Relaxed crystal structures

Ba2CoN2 (I4/mmm), relaxed in PBE:
{"group": "I4/mmm", "cell": {"a": 4.086, "c": 12.872}, "sites": [["Ba", "4e", 0, 0, 0.3578], ["Co", "2a", 0, 0, 0], ["N", "4e", 0, 0, 0.1335]]}

Ba3IrN3 (P63/m), relaxed in PBE:
{"group": "P6_3/m", "cell": {"a": 8.146, "c": 5.597}, "sites": [["Ba", "6h", 0.3643, 0.2634, 0.25], ["Ir", "2c", "1/3", "2/3", 0.25], ["N", "6h", 0.1122, 0.4281, 0.25]]}

Ba5Bi3Br (P63/mcm), relaxed in PBE:
{"group": "P6_3/mcm", "cell": {"a": 10.352, "c": 8.048}, "sites": [["Ba", "4d", "1/3", "2/3", 0], ["Ba", "6g", 0.2606, 0, 0.25], ["Bi", "6g", 0.6084, 0, 0.25], ["Br", "2b", 0, 0, 0]]}
